Relaxed point defects in AgPN2 (I-42d)

Each is one defect in a periodic cell, named by the atoms that it adds and removes. Nearby atoms may have rearranged, and its site needn't be the most stable one. Unless it was free, the lattice is the bulk crystal's, which may come from another functional.

Pd in place of one Ag atom (Ag15N32P16Pd, charge +1), loosely relaxed in HSE06:
64
Lattice="-9.7366 0 0 0 -9.7366 0 -4.8683 -4.8683 7.4468" pbc="T T T"
P -4.872 -4.872 0.007
N -9.147 -8.54 0.942
N -4.275 -8.532 0.913
N -10.319 -6.097 0.936
N -5.431 -6.092 0.95
N -9.175 -3.634 0.934
N -4.317 -3.647 0.944
N -5.478 -1.211 0.92
N -10.343 -1.189 0.961
Ag -2.491 -9.759 1.823
Ag -7.264 -9.72 1.818
P -9.693 -7.29 1.85
P -4.837 -7.314 1.858
Ag -7.296 -4.865 1.863
Ag -2.466 -4.876 1.865
P -9.796 -2.447 1.859
P -4.911 -2.428 1.86
N -8.47 -6.707 2.749
N -6.041 -7.891 2.812
N -3.573 -6.761 2.758
N -11.01 -3.038 2.763
N -6.171 -2.99 2.765
N -3.704 -1.855 2.808
N -8.642 -11.507 2.888
N -10.836 -7.972 2.894
Pd -9.733 -9.743 3.34
Ag -4.871 -9.743 3.724
P -12.142 -7.326 3.75
P -7.284 -7.31 3.701
Ag -9.743 -4.878 3.725
Ag -4.873 -4.881 3.713
P -2.466 -2.436 3.709
P -7.338 -12.158 3.752
N -11.56 -10.922 4.581
N -7.938 -8.565 4.573
N -6.743 -10.951 4.656
N -12.745 -8.525 4.663
N -11.577 -6.086 4.653
N -6.726 -6.101 4.656
N -7.912 -3.654 4.66
N -12.77 -3.643 4.664
Ag -4.886 -12.169 5.575
Ag -9.769 -12.146 5.575
P -12.159 -9.739 5.583
P -7.328 -9.74 5.581
Ag -9.73 -7.334 5.576
Ag -4.874 -7.308 5.58
P -12.174 -4.868 5.582
P -7.315 -4.876 5.583
N -13.384 -10.324 6.514
N -8.525 -10.315 6.522
N -10.953 -9.169 6.517
N -6.098 -9.147 6.503
N -13.391 -5.462 6.513
N -8.525 -5.473 6.51
N -10.957 -4.279 6.504
N -6.093 -4.288 6.509
Ag -12.148 -12.163 7.431
Ag -7.304 -12.17 7.443
P -4.873 -9.739 7.438
Ag -12.182 -7.32 7.443
Ag -7.333 -7.328 7.429
P -9.742 -4.874 7.429
P -4.872 -4.87 7.425

Pd in place of one Ag atom (Ag15N32P16Pd, atomic moments summing to 0.9 μB), loosely relaxed in HSE06:
64
Lattice="-9.7366 0 0 0 -9.7366 0 -4.8683 -4.8683 7.4468" pbc="T T T"
N -9.162 -8.515 0.899
N -4.282 -8.528 0.911
N -10.324 -6.086 0.93
N -5.445 -6.09 0.929
N -9.165 -3.646 0.923
N -4.306 -3.649 0.924
N -10.328 -1.218 0.912
N -5.472 -1.213 0.917
Ag -7.318 -9.738 1.842
Ag -2.441 -9.738 1.845
P -4.856 -7.309 1.848
P -4.894 -2.432 1.848
P -9.723 -7.303 1.85
Ag -7.31 -4.87 1.852
Ag -2.45 -4.871 1.851
P -9.763 -2.435 1.853
N -8.576 -11.57 2.833
N -10.904 -7.911 2.837
N -6.062 -7.894 2.791
N -8.492 -6.724 2.757
N -3.62 -6.736 2.762
N -10.987 -3.023 2.766
N -6.123 -3.013 2.771
N -3.682 -1.853 2.784
Pd -9.736 -9.742 3.577
Ag -4.874 -9.745 3.713
P -12.158 -7.306 3.722
P -7.293 -7.315 3.703
Ag -9.743 -4.877 3.712
Ag -4.874 -4.878 3.712
P -7.324 -2.439 3.724
P -2.454 -2.43 3.704
N -11.59 -10.934 4.606
N -7.901 -8.545 4.607
N -11.589 -6.075 4.638
N -6.726 -6.098 4.643
N -7.901 -3.664 4.645
N -12.765 -3.642 4.649
N -6.733 -10.967 4.65
N -12.754 -8.51 4.653
Ag -4.881 -12.167 5.574
Ag -9.757 -12.141 5.561
P -12.17 -9.734 5.57
P -7.316 -9.743 5.569
Ag -9.74 -7.335 5.562
Ag -4.876 -7.309 5.572
P -12.175 -4.862 5.572
P -7.312 -4.88 5.572
N -13.389 -10.32 6.506
N -8.518 -10.318 6.519
N -10.961 -9.165 6.512
N -6.092 -9.158 6.498
N -13.39 -5.452 6.502
N -8.527 -5.468 6.503
N -10.954 -4.281 6.497
N -6.093 -4.295 6.495
Ag -12.164 -12.171 7.43
Ag -7.3 -12.18 7.433
P -9.741 -9.741 7.439
P -4.873 -9.739 7.436
Ag -12.184 -7.311 7.434
Ag -7.319 -7.32 7.428
P -9.742 -4.873 7.428
P -4.874 -4.872 7.425

Pd in place of one Ag atom (Ag15N32P16Pd, charge -1), loosely relaxed in HSE06:
64
Lattice="-9.7366 0 0 0 -9.7366 0 -4.8683 -4.8683 7.4468" pbc="T T T"
Ag -2.411 -7.306 0.007
P -9.726 -4.863 0.024
P -4.857 -4.861 0.017
Ag -7.309 -2.422 0.009
N -9.155 -8.485 0.854
N -4.272 -8.518 0.923
N -4.29 -3.634 0.947
N -5.451 -1.199 0.925
N -0.574 -1.235 0.854
N -10.304 -6.078 0.962
N -5.431 -6.08 0.955
N -9.154 -3.641 0.953
Ag -7.351 -9.7 1.892
Ag -2.382 -9.747 1.883
P -9.713 -7.323 1.872
P -4.844 -7.306 1.868
Ag -7.307 -4.854 1.868
Ag -2.424 -4.863 1.866
P -9.745 -2.396 1.869
P -4.874 -2.411 1.865
N -10.924 -7.884 2.808
N -6.049 -7.888 2.813
N -8.479 -6.732 2.773
N -3.62 -6.73 2.788
N -10.971 -2.998 2.778
N -6.089 -2.993 2.795
N -8.52 -1.842 2.789
N -3.661 -1.835 2.8
Pd -9.738 -9.765 3.574
P -2.438 -12.155 3.728
P -7.309 -12.147 3.721
Ag -4.858 -9.735 3.734
P -12.141 -7.31 3.725
P -7.277 -7.301 3.731
Ag -9.728 -4.868 3.709
Ag -4.858 -4.865 3.719
N -11.568 -6.078 4.646
N -6.706 -6.049 4.626
N -12.754 -3.659 4.637
N -7.893 -3.634 4.647
N -11.63 -10.977 4.698
N -6.723 -10.942 4.662
N -12.737 -8.508 4.674
N -7.826 -8.468 4.711
Ag -9.723 -12.079 5.529
Ag -9.742 -7.377 5.529
Ag -4.86 -12.138 5.595
P -12.153 -9.733 5.596
P -7.302 -9.721 5.596
Ag -4.872 -7.314 5.592
P -12.156 -4.86 5.572
P -7.303 -4.852 5.569
N -13.375 -10.305 6.541
N -6.072 -9.163 6.533
N -13.374 -5.446 6.494
N -8.515 -5.444 6.5
N -10.94 -4.274 6.498
N -6.081 -4.274 6.487
N -8.494 -10.304 6.561
N -10.954 -9.157 6.553
Ag -12.135 -12.17 7.443
Ag -7.318 -7.299 7.437
P -9.727 -4.86 7.431
P -4.861 -4.861 7.415

Pd in place of one Ag atom (Ag15N32P16Pd, charge +3), loosely relaxed in HSE06:
64
Lattice="-9.7366 0 0 0 -9.7366 0 -4.8683 -4.8683 7.4468" pbc="T T T"
P -9.688 -4.9 -0.001
Ag -7.378 -2.361 0.074
P -0.079 -0.064 0.058
N -4.373 -3.633 0.848
N -10.245 -6.166 0.893
N -5.431 -6.086 0.895
N -0.674 -1.361 0.855
N -5.513 -1.195 0.897
N -4.293 -8.523 0.962
N -9.093 -3.698 0.956
N -9.302 -8.766 1.28
Ag -2.589 -9.783 1.846
Ag -2.43 -4.959 1.756
Ag -7.259 -4.911 1.842
P -9.739 -2.475 1.819
P -4.993 -2.449 1.78
Ag -7.222 -9.652 1.894
P -9.719 -7.298 1.932
P -4.866 -7.284 1.864
N -6.191 -2.996 2.735
N -3.677 -1.969 2.697
N -6.051 -7.832 2.83
N -8.486 -6.716 2.802
N -3.621 -6.651 2.756
N -10.93 -3.118 2.801
N -8.668 -11.521 2.854
N -10.948 -7.866 2.92
Pd -9.962 -9.646 3.223
P -2.642 -2.956 3.356
P -7.358 -12.126 3.726
Ag -4.86 -9.762 3.719
Ag -4.966 -4.877 3.694
P -7.274 -7.28 3.77
P -2.476 -7.223 3.764
Ag -9.673 -4.931 3.768
N -6.697 -10.911 4.586
N -7.832 -8.476 4.712
N -3.134 -8.401 4.699
N -11.623 -6.043 4.703
N -6.721 -6.019 4.67
N -12.806 -3.644 4.7
N -7.902 -3.59 4.686
N -10.89 -10.272 4.96
Ag -9.832 -12.232 5.502
Ag -4.928 -12.172 5.578
P -7.247 -9.717 5.573
P -12.232 -9.535 5.603
Ag -9.693 -7.249 5.578
Ag -4.965 -7.246 5.624
P -7.319 -4.817 5.606
P -12.203 -4.872 5.662
N -10.703 -9.287 6.214
N -10.996 -13.967 6.542
N -13.271 -10.312 6.531
N -6.001 -9.195 6.512
N -8.551 -5.407 6.512
N -6.096 -13.997 6.57
N -8.389 -10.347 6.56
N -13.416 -5.402 6.592
P -9.756 -14.569 7.44
Ag -12.167 -12.161 7.422
Ag -7.322 -12.209 7.431
P -9.618 -9.811 7.427
Ag -7.37 -7.332 7.387

Pd in place of one Ag atom (Ag15N32P16Pd, charge +2, atomic moments summing to 0.7 μB), relaxed in HSE06:
64
Lattice="-9.7366 0 0 0 -9.7366 0 -4.8683 -4.8683 7.4468" pbc="T T T"
P -9.688 -4.873 0.028
Ag -7.386 -2.36 0.087
P -0.077 -0.063 0.059
N -4.453 -3.595 0.766
N -10.248 -6.16 0.892
N -5.435 -6.083 0.892
N -0.656 -1.347 0.877
N -5.516 -1.176 0.907
N -4.298 -8.517 0.951
N -9.114 -3.682 1.003
N -9.301 -8.743 1.263
Ag -2.439 -5.054 1.683
P -4.979 -2.44 1.774
Ag -2.596 -9.834 1.867
Ag -7.225 -9.652 1.896
P -9.732 -7.295 1.934
P -4.881 -7.292 1.86
Ag -7.258 -4.901 1.851
P -9.737 -2.442 1.891
N -6.173 -2.997 2.74
N -3.662 -2.009 2.675
N -8.581 -11.474 2.834
N -6.073 -7.839 2.819
N -8.507 -6.712 2.818
N -3.654 -6.684 2.772
N -10.972 -7.864 2.906
N -10.829 -2.91 3.004
Pd -9.954 -9.628 3.238
P -2.66 -3.191 3.19
P -7.325 -12.117 3.731
Ag -4.817 -9.823 3.702
Ag -9.718 -4.904 3.734
Ag -4.954 -4.866 3.708
P -7.283 -7.282 3.77
P -2.493 -7.226 3.765
N -6.666 -10.914 4.619
N -7.829 -8.479 4.719
N -3.147 -8.407 4.7
N -11.634 -6.058 4.71
N -6.727 -6.022 4.665
N -12.796 -3.63 4.708
N -7.886 -3.581 4.684
N -10.894 -10.265 4.962
Ag -9.885 -12.253 5.445
Ag -4.86 -12.175 5.536
P -7.235 -9.714 5.583
P -12.241 -9.533 5.606
Ag -9.702 -7.233 5.58
Ag -4.967 -7.234 5.634
P -12.222 -4.853 5.641
P -7.321 -4.815 5.602
N -10.701 -9.298 6.183
N -11 -13.978 6.537
N -5.995 -9.177 6.523
N -8.551 -5.405 6.509
N -6.098 -14.004 6.57
N -13.264 -10.28 6.569
N -8.381 -10.345 6.569
N -13.415 -5.408 6.6
P -9.763 -14.568 7.437
Ag -12.173 -12.169 7.411
Ag -7.336 -12.238 7.403
P -9.631 -9.807 7.413
Ag -7.36 -7.343 7.443
